Relaxed structures: Pm-3m VTc(110) on Im-3m W(110)

6 cells of VTc(110) on 11 of W(110), with [1-1-1] along [1-13]; the film is strained by +0.7% and +0.7% in the plane and −0.5% along its normal. The learned potential PET-MAD placed the film on the substrate, for up to three pairs of terminations. DFT then relaxed up to 6 Å on each side of the interface, with the rest of the substrate held and the rest of the film rigid, and the same atoms of each slab alone.

The interface (36 Tc, 36 V and 66 W atoms), relaxed in r2SCAN+rVV10:
138
Lattice="0.9119 5.1584 0 -14.5901 2.5792 0 0 0 38.4" pbc="T T F"
W -7.294 1.292 7.311
W -4.559 1.292 7.311
W -1.823 1.292 7.311
W -13.677 3.871 7.311
W -10.942 3.871 7.311
W -8.206 3.871 7.311
W -5.47 3.871 7.311
W -2.735 3.871 7.311
W 0.001 3.872 7.311
W -11.854 6.451 7.311
W -9.118 6.451 7.311
W 0.001 0.001 9.463
W -11.853 2.58 9.463
W -9.118 2.58 9.463
W -6.382 2.58 9.463
W -3.646 2.58 9.463
W -0.911 2.58 9.463
W -12.765 5.16 9.463
W -10.029 5.16 9.463
W -7.294 5.16 9.463
W -4.558 5.16 9.463
W -1.822 5.16 9.463
W -7.295 1.29 11.69
W -4.559 1.29 11.69
W -1.824 1.29 11.69
W -13.678 3.869 11.69
W -10.943 3.869 11.69
W -8.207 3.869 11.69
W -5.471 3.869 11.69
W -2.736 3.869 11.69
W 0 3.869 11.69
W -11.854 6.448 11.69
W -9.119 6.448 11.69
W -11.854 2.578 13.926
W -9.123 2.579 13.931
W -6.387 2.579 13.922
W -3.65 2.575 13.923
W -0.912 2.575 13.919
W -12.765 5.157 13.928
W -10.034 5.157 13.931
W -7.3 5.158 13.924
W -4.561 5.157 13.921
W -1.823 5.155 13.919
W -13.676 7.734 13.926
W -4.564 1.28 16.139
W -5.481 3.866 16.146
W -2.731 3.855 16.142
W -0.013 3.858 16.145
W -7.292 1.296 16.156
W -1.831 1.276 16.153
W -13.679 3.863 16.15
W -10.947 3.865 16.173
W -8.201 3.878 16.157
W -11.851 6.45 16.165
W -9.126 6.451 16.164
W -0.972 2.526 18.399
W -9.11 2.589 18.405
W -6.412 2.564 18.416
W -3.688 2.577 18.377
W -10.065 5.099 18.398
W -4.534 5.108 18.356
W -12.798 5.201 18.361
W -7.261 5.216 18.384
W -1.771 5.174 18.398
W -13.671 7.716 18.385
W -11.845 2.586 18.453
V -0.787 0.688 20.736
V -8.017 1.869 20.746
Tc -2.981 1.924 20.738
Tc -10.341 3.23 20.744
V -5.301 3.284 20.695
Tc -0.214 3.313 20.667
V -12.572 4.414 20.735
Tc -7.686 4.395 20.706
V -2.642 4.438 20.679
Tc -4.875 5.841 20.729
Tc -12.139 7.03 20.692
V -9.818 5.907 20.752
V -4.397 1.281 22.839
Tc -6.676 2.576 22.838
V -1.655 2.582 22.833
Tc -13.971 3.862 22.819
V -8.962 3.852 22.85
Tc -3.946 3.859 22.82
V -6.228 5.136 22.843
Tc -1.21 5.138 22.823
Tc -11.234 5.154 22.838
V -13.511 6.442 22.825
Tc -8.497 6.431 22.836
V -11.698 2.572 22.858
V -0.751 0.638 24.929
V -8.041 1.92 24.94
Tc -3.029 1.924 24.926
Tc -10.326 3.212 24.934
V -5.309 3.214 24.935
Tc -0.293 3.215 24.927
V -12.609 4.507 24.934
Tc -7.592 4.501 24.934
V -2.571 4.503 24.932
V -9.874 5.79 24.939
Tc -4.852 5.791 24.928
Tc -12.156 7.083 24.931
V -4.4 1.278 27.037
V -11.695 2.568 27.037
Tc -6.679 2.568 27.043
V -1.664 2.568 27.037
Tc -13.974 3.857 27.043
V -8.959 3.857 27.037
Tc -3.943 3.857 27.043
Tc -11.238 5.147 27.043
V -6.224 5.147 27.037
Tc -1.207 5.147 27.043
V -13.519 6.437 27.037
Tc -8.502 6.436 27.043
Tc -3.03 1.923 29.125
Tc -10.325 3.213 29.125
Tc -0.294 3.213 29.125
Tc -7.589 4.502 29.125
Tc -4.853 5.792 29.125
Tc -12.148 7.082 29.125
V -0.748 0.635 29.152
V -8.043 1.925 29.152
V -5.308 3.214 29.152
V -12.603 4.504 29.152
V -2.572 4.504 29.152
V -9.867 5.793 29.152
Tc -6.677 2.566 31.138
Tc -13.972 3.856 31.138
Tc -3.941 3.856 31.138
Tc -11.236 5.146 31.138
Tc -1.205 5.145 31.138
Tc -8.5 6.435 31.138
V -4.397 1.278 31.161
V -11.692 2.568 31.161
V -1.662 2.568 31.161
V -8.957 3.857 31.161
V -6.221 5.147 31.161
V -13.516 6.436 31.161

The strained slab of Pm-3m VTc(110) alone (36 Tc and 36 V atoms), relaxed in r2SCAN+rVV10:
72
Lattice="0.9119 5.1584 0 -14.5901 2.5792 0 0 0 24" pbc="T T F"
V -0.76 0.622 6.806
V -8.055 1.912 6.807
Tc -3.039 1.912 6.805
Tc -10.335 3.202 6.805
V -5.319 3.201 6.806
Tc -0.304 3.202 6.805
V -12.614 4.491 6.806
Tc -7.599 4.49 6.805
V -2.584 4.491 6.806
V -9.879 5.78 6.806
Tc -4.863 5.781 6.805
Tc -12.158 7.07 6.805
V -4.407 1.267 8.8
V -11.703 2.557 8.8
Tc -6.688 2.556 8.821
V -1.672 2.557 8.8
Tc -13.982 3.846 8.82
V -8.967 3.846 8.8
Tc -3.952 3.846 8.82
Tc -11.247 5.136 8.821
V -6.231 5.136 8.8
Tc -1.216 5.136 8.821
V -13.526 6.425 8.8
Tc -8.511 6.425 8.82
V -0.76 0.622 10.936
V -8.055 1.912 10.936
Tc -3.04 1.912 10.926
Tc -10.335 3.201 10.926
V -5.32 3.201 10.936
Tc -0.304 3.201 10.926
V -12.615 4.491 10.936
Tc -7.599 4.491 10.926
V -2.584 4.491 10.936
V -9.879 5.78 10.936
Tc -4.864 5.78 10.926
Tc -12.159 7.07 10.926
V -4.409 1.267 13.039
V -11.704 2.556 13.039
Tc -6.687 2.556 13.045
V -1.673 2.556 13.039
Tc -13.982 3.846 13.045
V -8.968 3.846 13.039
Tc -3.952 3.846 13.045
Tc -11.247 5.135 13.045
V -6.232 5.136 13.039
Tc -1.216 5.136 13.045
V -13.527 6.425 13.039
Tc -8.511 6.425 13.045
Tc -3.038 1.912 15.126
Tc -10.333 3.201 15.126
Tc -0.303 3.201 15.126
Tc -7.598 4.491 15.126
Tc -4.862 5.781 15.126
Tc -12.157 7.07 15.126
V -0.757 0.624 15.154
V -8.052 1.913 15.154
V -5.316 3.203 15.154
V -12.611 4.492 15.154
V -2.581 4.492 15.154
V -9.876 5.782 15.154
Tc -6.685 2.555 17.14
Tc -13.98 3.844 17.14
Tc -3.95 3.845 17.14
Tc -11.245 5.134 17.14
Tc -1.214 5.134 17.14
Tc -8.509 6.424 17.14
V -4.406 1.267 17.162
V -11.701 2.556 17.162
V -1.671 2.556 17.162
V -8.966 3.846 17.162
V -6.23 5.135 17.162
V -13.525 6.425 17.162
